Relaxed structures from a DFT study of interstitial H near the interface of SiO2 on Si(001) (model 3)

They can include metastable forms and reference structures, such as a clean host or a free molecule. Learned potentials proposed many of the starting structures, and made any amorphous part.

A periodic cell (H7O69Si133, net moment 1 μB), relaxed in HSE06:
209
Lattice="10.8886 0 0 0 10.8886 0 0.5359 0.1607 30.0152" pbc="T T T"
O 2.811 8.193 0.173
O 8.309 2.716 0.268
Si 4.395 4.12 0.634
Si 1.657 7.101 0.619
Si 3.928 9.317 0.642
Si 1.283 1.285 0.719
Si 9.137 9.112 0.748
Si 7.24 1.571 0.783
Si 9.426 3.782 0.848
Si 7.449 7.392 0.78
Si 2.821 5.419 1.861
Si 2.817 0.034 1.979
Si 8.318 5.535 1.974
Si 0.077 8.211 1.967
Si 5.573 8.215 1.955
Si 5.664 2.781 2.059
Si 8.293 10.852 2.101
Si 0.042 2.619 2.179
Si 4.216 1.394 3.329
Si 1.486 4.09 3.327
Si 4.216 6.772 3.271
Si 1.429 9.574 3.341
Si 6.97 4.191 3.39
Si 9.71 6.797 3.385
Si 6.835 9.574 3.412
Si 9.621 1.275 3.522
Si 2.821 8.159 4.614
Si 2.85 2.744 4.699
Si 8.284 2.769 4.734
Si 0.16 5.438 4.74
Si 5.552 5.483 4.731
Si 8.273 8.175 4.69
Si 5.522 0.051 4.758
Si 0.131 10.852 4.821
Si 4.135 9.528 6.023
Si 1.492 1.38 6.092
Si 6.906 1.43 6.074
Si 4.205 4.105 6.078
Si 9.675 4.08 6.096
Si 1.518 6.819 6.066
Si 6.93 6.835 6.088
Si 9.621 9.493 6.115
Si 8.294 0.077 7.392
Si 5.557 2.755 7.449
Si 8.292 5.441 7.426
Si 2.862 5.463 7.449
Si 11.02 8.148 7.435
Si 5.492 8.188 7.378
Si 2.83 10.888 7.433
Si 0.134 2.721 7.463
Si 6.65 9.82 8.567
Si 4.17 1.399 8.77
Si 9.652 1.363 8.83
Si 1.519 4.069 8.805
Si 6.945 4.089 8.806
Si 9.743 6.705 8.774
Si 4.221 6.823 8.826
Si 1.476 9.521 8.794
H 7.57 8.792 9.437
Si 5.479 0.108 10.169
Si 2.864 2.732 10.161
Si 8.29 2.729 10.187
Si 5.601 5.447 10.162
Si 11.06 5.384 10.162
Si 2.837 8.178 10.17
Si 11.022 10.871 10.163
Si 8.545 7.884 10.341
Si 1.525 1.339 11.507
Si 6.884 1.396 11.542
Si 4.253 4.079 11.526
Si 9.683 4.072 11.544
Si 1.51 6.759 11.517
Si 9.685 9.499 11.538
Si 4.191 9.572 11.514
Si 6.962 6.734 11.59
Si 11.065 2.687 12.847
Si 5.591 8.212 12.802
Si 8.211 10.823 12.795
Si 2.922 5.438 12.881
Si 10.992 8.072 12.855
Si 2.856 10.908 12.94
Si 5.569 2.766 12.98
Si 8.332 5.401 12.952
Si 9.607 1.289 14.05
Si 1.461 9.418 14.146
Si 1.569 4.039 14.208
Si 4.296 6.876 14.194
Si 6.892 9.506 14.247
Si 9.668 6.774 14.328
Si 4.208 1.395 14.366
Si 6.973 4.122 14.364
Si 10.885 10.73 15.376
Si 8.392 2.641 15.523
Si 2.844 8.155 15.526
Si 11.116 5.376 15.57
Si 5.773 5.744 15.647
Si 8.257 8.167 15.634
Si 3.046 2.957 15.74
Si 5.592 10.891 15.661
O 1.049 0.862 16.106
Si 10.117 3.638 16.757
Si 4.22 4.609 16.85
Si 7.279 1.129 16.917
Si 1.801 6.541 16.881
Si 4.025 9.62 16.885
Si 9.401 9.731 16.886
Si 0.821 2.001 17.231
O 2.338 2.587 17.226
Si 6.913 7.113 17.257
O 3.017 5.582 17.414
O 8.347 10.876 17.424
H 3.108 10.552 17.595
O 5.026 3.984 18.116
H 9.701 4.031 18.114
O 6.763 1.984 18.208
O 1.071 7.179 18.187
O 9.999 8.965 18.203
Si 5.387 8.53 18.388
O 11.19 1.237 18.557
Si 6.314 3.387 18.87
O 7.556 4.439 18.902
Si 10.62 7.657 18.938
O 9.559 6.423 18.952
Si 7.986 6.002 19.13
O 5.997 9.806 19.245
O 4.773 7.513 19.53
Si 10.916 1.233 20.143
O 5.835 3.106 20.37
O 11.048 8.118 20.426
O 9.329 1.17 20.514
O 0.664 2.591 20.704
O 7.719 6.296 20.718
Si 5.656 10.389 20.722
O 0.697 10.762 20.732
O 4.669 0.775 20.753
O 3.253 2.939 21.018
Si 4.568 7.66 21.135
Si 4.717 2.323 21.224
O 1.597 4.947 21.425
Si 10.934 9.424 21.372
O 7.04 10.875 21.37
O 3.048 7.244 21.481
O 4.918 9.194 21.538
Si 8.598 0.231 21.626
Si 1.788 3.329 21.586
O 9.354 9.692 21.621
O 5.533 6.688 21.98
Si 7.02 6.099 22.171
Si 2.337 6.066 22.327
O 6.971 4.545 22.638
O 5.217 2.501 22.754
O 0.782 9.156 22.773
O 8.752 0.922 23.068
O 1.54 2.806 23.088
O 3.48 5.248 23.126
O 1.351 6.698 23.43
O 7.74 6.941 23.354
Si 6.199 3.48 23.592
H 1.973 3.232 23.832
Si 0.67 8.064 23.952
O 10.03 7.74 24.271
O 7.213 2.547 24.429
Si 8.093 1.195 24.506
O 5.325 4.319 24.665
Si 3.923 5.107 24.66
Si 8.591 7.213 24.703
O 7.183 10.802 24.942
O 2.736 4.217 25.323
O 4.071 6.556 25.336
O 1.367 8.632 25.273
O 9.319 1.439 25.528
O 8.732 5.818 25.529
O 7.95 8.363 25.656
O 5.439 8.82 25.741
Si 6.882 9.55 25.933
H 2.839 10.597 25.875
O 0.758 2.689 26.168
Si 4.544 7.648 26.433
Si 2.146 9.434 26.437
Si 10.156 2.234 26.646
Si 2.033 3.567 26.622
O 9.359 3.609 26.989
Si 8.974 5.188 26.999
O 3.24 8.383 27.051
O 3.126 2.621 27.335
O 5.31 4.14 27.43
O 6.92 10.174 27.436
O 5.394 6.822 27.546
O 1.625 4.769 27.608
O 1.093 9.953 27.554
O 10.188 6.022 27.704
O 5.367 1.438 27.761
O 7.607 5.366 27.834
O 10.353 1.183 27.87
Si 4.572 2.818 28.022
Si 6.026 5.438 28.109
Si 6.149 0.224 28.507
Si 0.577 5.521 28.573
Si 11.024 10.765 28.572
O 9.918 9.747 29.188
O 1.381 6.712 29.308
O 5.1 10.187 29.323
H 7.696 7.308 29.366
O 7.206 0.926 29.498
O 4.401 3.126 29.603
O 10.899 4.453 29.633
O 5.767 5.352 29.712
H 2.364 2.385 29.753
O 0.958 0.346 29.877

A periodic cell (H7O69Si133, charge -1), relaxed in HSE06:
209
Lattice="10.8886 0 0 0 10.8886 0 0.5359 0.1607 30.0152" pbc="T T T"
O 2.828 8.191 0.176
O 8.326 2.711 0.274
Si 1.676 7.099 0.635
Si 1.304 1.285 0.736
Si 4.417 4.12 0.652
Si 3.945 9.312 0.657
Si 7.257 1.567 0.799
Si 7.474 7.385 0.803
Si 9.161 9.106 0.77
Si 9.441 3.777 0.864
Si 2.842 5.418 1.876
Si 2.835 0.028 1.997
Si 8.337 5.524 1.999
Si 0.105 8.206 1.991
Si 5.595 8.213 1.969
Si 5.682 2.775 2.075
Si 8.31 10.847 2.116
Si 0.059 2.615 2.193
Si 4.235 1.388 3.349
Si 1.504 4.088 3.34
Si 4.241 6.769 3.286
Si 6.991 4.171 3.417
Si 9.73 6.792 3.403
Si 1.462 9.565 3.371
Si 6.852 9.573 3.432
Si 9.642 1.265 3.535
Si 2.867 8.158 4.646
Si 2.869 2.743 4.713
Si 5.579 5.482 4.745
Si 8.288 8.168 4.706
Si 5.535 0.043 4.785
Si 8.306 2.743 4.763
Si 0.175 5.427 4.757
Si 0.151 10.846 4.837
Si 1.512 1.378 6.106
Si 6.924 1.407 6.109
Si 4.225 4.105 6.092
Si 9.682 4.075 6.115
Si 1.542 6.816 6.068
Si 6.947 6.834 6.11
Si 4.182 9.511 6.082
Si 9.635 9.495 6.132
Si 0.162 8.144 7.436
Si 2.846 10.886 7.446
Si 0.147 2.718 7.471
Si 5.579 2.758 7.467
Si 2.877 5.467 7.462
Si 8.313 5.458 7.451
Si 5.582 8.194 7.462
Si 8.29 10.926 7.452
Si 4.195 1.389 8.783
Si 9.666 1.359 8.838
Si 1.524 4.074 8.808
Si 6.957 4.106 8.823
Si 4.235 6.829 8.836
Si 9.744 6.751 8.781
Si 1.474 9.535 8.807
Si 6.881 9.626 8.798
H 7.138 7.02 8.876
Si 8.091 7.957 9.911
Si 5.534 0.081 10.159
Si 2.858 2.711 10.169
Si 8.291 2.727 10.188
Si 11.064 5.412 10.16
Si 5.596 5.452 10.185
Si 2.837 8.185 10.169
Si 10.973 10.829 10.193
Si 9.512 9.379 11.378
Si 1.493 1.325 11.495
Si 4.237 4.077 11.523
Si 9.679 4.09 11.533
Si 1.504 6.777 11.525
Si 4.191 9.589 11.511
Si 6.882 1.4 11.555
Si 6.937 6.784 11.575
Si 11.052 2.695 12.838
Si 10.923 8.101 12.784
Si 5.57 8.22 12.815
Si 8.227 10.801 12.759
Si 2.909 5.444 12.881
Si 8.322 5.443 12.923
Si 2.838 10.915 12.932
Si 5.554 2.772 12.978
Si 9.587 1.291 14.03
Si 1.408 9.424 14.099
Si 1.553 4.047 14.202
Si 4.269 6.89 14.197
Si 6.883 9.529 14.234
Si 6.961 4.151 14.333
Si 9.664 6.794 14.308
Si 4.192 1.402 14.364
Si 10.867 10.742 15.36
Si 8.37 2.654 15.493
Si 2.795 8.17 15.502
Si 11.097 5.386 15.559
Si 5.757 5.756 15.637
Si 8.243 8.18 15.618
Si 3.031 2.968 15.733
Si 5.575 10.897 15.657
O 1.037 0.852 16.116
Si 10.094 3.642 16.735
Si 4.205 4.622 16.84
Si 7.262 1.144 16.9
Si 1.781 6.55 16.867
Si 3.997 9.621 16.867
Si 9.382 9.745 16.87
Si 0.803 2.011 17.216
O 2.318 2.6 17.222
Si 6.899 7.127 17.243
O 3.005 5.602 17.407
O 8.335 10.897 17.416
H 3.099 10.552 17.605
O 5.005 3.999 18.118
H 9.68 4.028 18.097
O 6.753 1.999 18.2
O 1.056 7.186 18.182
O 9.984 8.983 18.198
Si 5.367 8.532 18.369
O 11.181 1.266 18.561
Si 6.298 3.401 18.858
O 7.538 4.454 18.905
O 9.544 6.437 18.948
Si 10.605 7.671 18.921
Si 7.969 6.019 19.117
O 5.973 9.811 19.235
O 4.768 7.518 19.529
Si 10.904 1.245 20.14
O 5.823 3.114 20.363
O 11.036 8.127 20.415
O 9.318 1.179 20.516
O 0.649 2.595 20.727
O 7.713 6.308 20.716
Si 5.645 10.392 20.711
O 0.685 10.773 20.727
O 4.66 0.78 20.755
O 3.244 2.941 21.029
Si 4.567 7.665 21.13
Si 4.713 2.329 21.219
O 1.593 4.951 21.434
Si 10.925 9.43 21.36
O 7.031 10.876 21.361
O 3.048 7.247 21.485
O 4.912 9.2 21.537
Si 8.587 0.235 21.62
Si 1.78 3.333 21.596
O 9.346 9.697 21.62
O 5.531 6.698 21.985
Si 7.019 6.108 22.167
Si 2.337 6.071 22.33
O 6.97 4.553 22.637
O 5.219 2.506 22.75
O 0.777 9.162 22.762
O 8.742 0.921 23.066
O 1.539 2.818 23.104
O 3.477 5.253 23.133
O 1.351 6.707 23.432
O 7.743 6.941 23.357
Si 6.2 3.484 23.588
H 1.978 3.247 23.843
Si 0.671 8.077 23.946
O 10.032 7.755 24.27
O 7.214 2.552 24.426
Si 8.095 1.2 24.508
O 5.326 4.321 24.663
Si 3.926 5.109 24.665
Si 8.596 7.217 24.703
O 7.187 10.807 24.953
O 2.74 4.221 25.332
O 4.08 6.559 25.339
O 1.375 8.649 25.262
O 9.327 1.45 25.521
O 8.749 5.824 25.53
O 7.951 8.365 25.657
O 5.443 8.824 25.752
Si 6.887 9.554 25.944
H 2.853 10.6 25.884
O 0.77 2.687 26.181
Si 4.55 7.649 26.441
Si 2.151 9.438 26.439
Si 2.045 3.567 26.636
Si 10.164 2.234 26.651
O 9.368 3.613 26.987
Si 8.989 5.193 27.003
O 3.239 8.379 27.049
O 3.144 2.624 27.34
O 5.327 4.14 27.432
O 6.931 10.176 27.444
O 1.093 9.954 27.548
O 1.638 4.769 27.619
O 5.4 6.82 27.55
O 10.206 6.022 27.706
O 5.381 1.438 27.769
O 7.619 5.375 27.829
O 10.351 1.175 27.867
Si 4.589 2.819 28.033
Si 6.039 5.439 28.117
Si 6.162 0.224 28.523
Si 0.589 5.521 28.589
Si 11.034 10.766 28.581
O 9.94 9.745 29.205
O 1.394 6.711 29.32
O 5.112 10.185 29.331
H 7.726 7.3 29.386
O 7.222 0.927 29.505
O 4.422 3.131 29.609
O 10.903 4.449 29.636
O 5.786 5.35 29.717
H 2.394 2.389 29.779
O 0.985 0.36 29.864

A periodic cell (H7O69Si133, net moment 1 μB), relaxed in HSE06:
209
Lattice="10.8886 0 0 0 10.8886 0 0.5359 0.1607 30.0152" pbc="T T T"
O 2.827 8.187 0.179
O 8.324 2.709 0.275
Si 4.414 4.117 0.64
Si 1.674 7.095 0.626
Si 3.944 9.31 0.65
Si 1.298 1.279 0.727
Si 7.255 1.564 0.79
Si 7.47 7.38 0.798
Si 9.157 9.102 0.761
Si 9.44 3.775 0.857
Si 2.841 5.415 1.869
Si 2.833 0.026 1.988
Si 8.335 5.52 1.995
Si 0.102 8.203 1.982
Si 5.592 8.21 1.964
Si 5.68 2.775 2.066
Si 8.309 10.844 2.108
Si 0.058 2.613 2.187
Si 4.233 1.388 3.337
Si 1.504 4.086 3.33
Si 4.239 6.764 3.282
Si 6.988 4.168 3.414
Si 9.728 6.791 3.395
Si 1.46 9.562 3.361
Si 6.852 9.569 3.424
Si 9.64 1.263 3.527
Si 2.86 8.152 4.64
Si 2.868 2.741 4.703
Si 0.178 5.429 4.745
Si 5.575 5.477 4.745
Si 8.289 8.169 4.7
Si 5.537 0.045 4.772
Si 8.3 2.736 4.758
Si 0.152 10.846 4.827
Si 1.511 1.378 6.096
Si 6.92 1.401 6.111
Si 4.221 4.099 6.085
Si 9.69 4.068 6.095
Si 1.536 6.811 6.07
Si 6.948 6.835 6.106
Si 4.173 9.521 6.059
Si 9.637 9.495 6.12
Si 8.327 5.441 7.433
Si 0.153 8.148 7.432
Si 5.563 8.21 7.441
Si 2.847 10.888 7.438
Si 8.298 10.916 7.447
Si 0.149 2.719 7.463
Si 5.576 2.758 7.462
Si 2.879 5.463 7.457
Si 4.2 1.384 8.778
Si 9.659 1.369 8.827
Si 1.521 4.076 8.803
Si 6.958 4.107 8.816
Si 4.236 6.83 8.829
Si 9.735 6.751 8.785
Si 1.483 9.527 8.796
Si 6.882 9.617 8.798
H 7.304 7.247 8.92
Si 8.198 8.054 10.035
Si 5.53 0.073 10.166
Si 2.865 2.715 10.162
Si 8.291 2.732 10.189
Si 11.058 5.406 10.166
Si 5.597 5.452 10.183
Si 2.842 8.185 10.171
Si 11.006 10.864 10.163
Si 1.507 1.34 11.506
Si 6.874 1.409 11.548
Si 4.236 4.077 11.525
Si 9.676 4.086 11.54
Si 1.51 6.77 11.519
Si 9.598 9.471 11.45
Si 4.187 9.588 11.517
Si 6.943 6.79 11.574
Si 11.052 2.698 12.845
Si 10.938 8.075 12.805
Si 5.564 8.219 12.819
Si 8.198 10.82 12.781
Si 2.909 5.441 12.884
Si 8.321 5.438 12.928
Si 2.84 10.917 12.938
Si 5.551 2.774 12.982
Si 9.592 1.292 14.037
Si 1.411 9.429 14.107
Si 1.554 4.046 14.21
Si 4.271 6.882 14.201
Si 6.875 9.518 14.247
Si 6.956 4.151 14.339
Si 9.654 6.787 14.322
Si 4.191 1.403 14.37
Si 10.866 10.741 15.37
Si 8.367 2.653 15.497
Si 2.796 8.165 15.503
Si 11.096 5.382 15.566
Si 5.757 5.755 15.647
Si 8.241 8.18 15.632
Si 3.03 2.967 15.742
Si 5.571 10.896 15.663
O 1.039 0.862 16.102
Si 10.094 3.637 16.742
Si 7.257 1.144 16.905
Si 4.204 4.621 16.851
Si 1.777 6.551 16.874
Si 3.991 9.619 16.87
Si 9.382 9.745 16.883
Si 0.803 2.004 17.224
O 2.317 2.597 17.226
Si 6.897 7.125 17.255
O 3.002 5.602 17.405
O 8.332 10.898 17.413
H 3.085 10.554 17.59
O 5.003 4 18.125
H 9.669 4.027 18.098
O 6.746 2.003 18.195
O 1.052 7.194 18.18
O 9.98 8.981 18.203
Si 5.36 8.533 18.378
O 11.174 1.243 18.553
Si 6.296 3.401 18.869
O 7.537 4.453 18.901
O 9.544 6.435 18.945
Si 10.603 7.671 18.933
Si 7.972 6.014 19.13
O 5.963 9.817 19.227
O 4.761 7.515 19.527
Si 10.909 1.239 20.14
O 5.826 3.109 20.369
O 11.036 8.128 20.421
O 9.324 1.178 20.515
O 0.663 2.596 20.698
O 7.717 6.302 20.722
Si 5.645 10.392 20.714
O 0.692 10.769 20.728
O 4.66 0.778 20.758
O 3.249 2.944 21.033
Si 4.564 7.661 21.134
Si 4.713 2.326 21.229
O 7.037 10.874 21.347
O 1.593 4.953 21.424
Si 10.93 9.431 21.371
O 3.044 7.248 21.484
O 4.919 9.194 21.535
Si 8.59 0.237 21.623
Si 1.779 3.335 21.587
O 9.352 9.701 21.628
O 5.528 6.686 21.977
Si 7.016 6.101 22.174
Si 2.333 6.069 22.329
O 6.97 4.546 22.64
O 5.223 2.499 22.757
O 0.784 9.161 22.769
O 8.733 0.93 23.064
O 1.52 2.817 23.09
O 3.474 5.25 23.129
O 1.347 6.702 23.431
O 7.732 6.94 23.361
Si 6.2 3.481 23.597
H 1.96 3.238 23.832
Si 0.668 8.07 23.949
O 10.026 7.751 24.26
O 7.211 2.552 24.441
Si 8.091 1.198 24.511
O 5.322 4.322 24.665
Si 3.92 5.107 24.662
Si 8.593 7.214 24.703
O 7.185 10.803 24.949
O 2.736 4.214 25.326
O 4.07 6.556 25.339
O 1.363 8.634 25.273
O 9.323 1.44 25.526
O 8.748 5.821 25.529
O 7.953 8.361 25.66
O 5.442 8.819 25.747
Si 6.885 9.549 25.938
H 2.841 10.596 25.872
O 0.767 2.68 26.177
Si 4.546 7.647 26.436
Si 2.147 9.434 26.436
Si 10.161 2.23 26.649
Si 2.04 3.561 26.629
O 9.367 3.609 26.99
Si 8.986 5.189 27
O 3.241 8.382 27.051
O 3.139 2.619 27.339
O 5.323 4.136 27.433
O 6.929 10.171 27.441
O 5.395 6.818 27.549
O 1.634 4.762 27.616
O 1.097 9.953 27.555
O 10.2 6.019 27.71
O 5.378 1.435 27.769
O 7.616 5.372 27.83
O 10.351 1.176 27.873
Si 4.584 2.815 28.027
Si 6.035 5.437 28.11
Si 6.161 0.22 28.514
Si 0.587 5.517 28.58
Si 11.031 10.763 28.577
O 9.934 9.74 29.202
O 1.394 6.707 29.316
O 5.113 10.183 29.331
H 7.721 7.29 29.383
O 7.22 0.921 29.505
O 4.416 3.124 29.608
O 10.909 4.451 29.642
O 5.783 5.349 29.714
H 2.387 2.381 29.77
O 0.971 0.35 29.876
